Relaxed structures: Pm-3m K3OI(100) on Fm-3m LiCl(100)

1 cell of K3OI(100) on 2 of LiCl(100), with [001] along [001]; the film is strained by −3.3% and −3.3% in the plane and +1.6% along its normal. The learned potential PET-MAD placed the film on the substrate, for up to three pairs of terminations. DFT then relaxed up to 6 Å on each side of the interface, with the rest of the substrate held and the rest of the film rigid, and the same atoms of each slab alone.

The interface (16 Cl, 4 I, 12 K, 16 Li and 4 O atoms), relaxed in r2SCAN+rVV10:
52
Lattice="3.5939 3.5939 0 -3.5939 3.5939 0 0 0 53.76" pbc="T T F"
Cl -3.591 3.591 7.156
Cl 0.003 3.591 7.156
Li -1.794 1.8 7.332
Li 1.8 1.8 7.332
Li -3.585 3.6 9.697
Li 0.009 3.6 9.697
Cl -1.797 5.388 9.763
Cl 1.797 5.388 9.763
Cl 0 0 12.281
Li -1.797 1.797 12.281
Li 1.797 1.797 12.281
Cl 0 3.594 12.281
Li 0 0 14.823
Cl -1.797 1.797 14.823
Cl 1.797 1.797 14.823
Li 0 3.594 14.823
Cl 0 0 17.364
Li -1.797 1.797 17.364
Li 1.797 1.797 17.364
Cl 0 3.594 17.364
Li 0 0 19.905
Cl -1.797 1.797 19.905
Cl 1.797 1.797 19.905
Li 0 3.594 19.905
Cl 0.001 0.002 22.431
Cl 0.001 3.596 22.429
Li -1.797 1.799 22.457
Li 1.8 1.801 22.456
Li -0.007 3.583 24.725
Cl -1.796 1.798 25.147
Cl 1.798 1.798 25.143
Li -0.013 7.123 26.081
O -0.016 7.124 27.977
K -1.815 5.326 28.067
K 1.771 5.316 28.071
I -0.02 3.525 30.693
K -0.019 7.123 30.663
K -1.814 5.323 33.329
K 1.767 5.319 33.328
O -0.019 7.125 33.33
I -0.015 3.53 36.002
K -0.021 7.121 35.999
K -1.814 5.323 38.671
K 1.767 5.319 38.67
O -0.019 7.125 38.672
I -0.015 3.53 41.344
K -0.021 7.121 41.342
K -1.811 5.321 43.985
K 1.785 5.324 43.988
O -0.013 7.119 44.039
I -0.015 3.526 46.59
K -0.015 7.115 46.612

The strained slab of Pm-3m K3OI(100) alone (4 I, 12 K and 4 O atoms), relaxed in r2SCAN+rVV10:
20
Lattice="3.5939 3.5939 0 -3.5939 3.5939 0 0 0 32" pbc="T T F"
K -1.813 5.319 6.649
K 1.766 5.316 6.657
O -0.023 7.12 6.828
I -0.021 3.527 9.35
K -0.025 7.12 9.425
K -1.817 5.326 12.068
K 1.763 5.322 12.067
O -0.022 7.128 12.069
I -0.019 3.533 14.741
K -0.024 7.124 14.739
K -1.817 5.326 17.41
K 1.763 5.322 17.409
O -0.022 7.128 17.411
I -0.019 3.533 20.083
K -0.024 7.124 20.081
K -1.815 5.324 22.724
K 1.782 5.327 22.728
O -0.017 7.122 22.778
I -0.018 3.529 25.329
K -0.018 7.118 25.351

The interface (16 Cl, 4 I, 12 K, 16 Li and 4 O atoms), relaxed in r2SCAN+rVV10:
52
Lattice="3.5939 3.5939 0 -3.5939 3.5939 0 0 0 53.76" pbc="T T F"
Cl -3.591 3.591 7.042
Cl 0.003 3.591 7.042
Li -1.794 1.8 7.218
Li 1.8 1.8 7.218
Li -3.585 3.6 9.583
Li 0.009 3.6 9.583
Cl -1.797 5.388 9.649
Cl 1.797 5.388 9.649
Cl 0 0 12.167
Li -1.797 1.797 12.167
Li 1.797 1.797 12.167
Cl 0 3.594 12.167
Li 0 0 14.709
Cl -1.797 1.797 14.709
Cl 1.797 1.797 14.709
Li 0 3.594 14.709
Cl 0 0 17.25
Li -1.797 1.797 17.25
Li 1.797 1.797 17.25
Cl 0 3.594 17.25
Li 0 0 19.791
Cl -1.797 1.797 19.791
Cl 1.797 1.797 19.791
Li 0 3.594 19.791
Cl -0.002 0.005 22.348
Cl -0.003 3.598 22.281
Li -1.801 1.802 22.38
Li 1.795 1.802 22.38
Li -0.004 3.598 24.611
Cl -1.804 1.806 24.924
Cl 1.795 1.805 24.924
Li -0.005 0.012 25.033
I -0.014 0.041 28.104
K -0.015 3.64 28.064
O -0.015 3.639 30.606
K -1.811 1.841 30.66
K 1.781 1.841 30.665
I -0.012 0.047 33.303
K -0.018 3.638 33.3
K -1.811 1.84 35.972
K 1.77 1.836 35.971
O -0.015 3.642 35.973
I -0.012 0.047 38.645
K -0.018 3.638 38.642
K -1.811 1.84 41.314
K 1.77 1.836 41.313
O -0.015 3.642 41.315
I -0.013 0.04 44.032
K -0.021 3.633 43.957
O -0.017 3.633 46.555
K -1.803 1.832 46.734
K 1.774 1.83 46.723

The strained slab of Pm-3m K3OI(100) alone (4 I, 12 K and 4 O atoms), relaxed in r2SCAN+rVV10:
20
Lattice="3.5939 3.5939 0 -3.5939 3.5939 0 0 0 32" pbc="T T F"
I -0.006 0.058 6.646
K -0.006 3.653 6.676
O -0.006 3.654 9.229
K -1.802 1.856 9.259
K 1.787 1.853 9.259
I -0.006 0.063 11.913
K -0.011 3.654 11.911
K -1.804 1.856 14.582
K 1.777 1.852 14.581
O -0.009 3.658 14.583
I -0.006 0.063 17.255
K -0.011 3.654 17.253
K -1.804 1.856 19.924
K 1.777 1.852 19.923
O -0.009 3.658 19.925
I -0.006 0.056 22.642
K -0.014 3.649 22.568
O -0.011 3.649 25.165
K -1.797 1.848 25.345
K 1.78 1.846 25.333
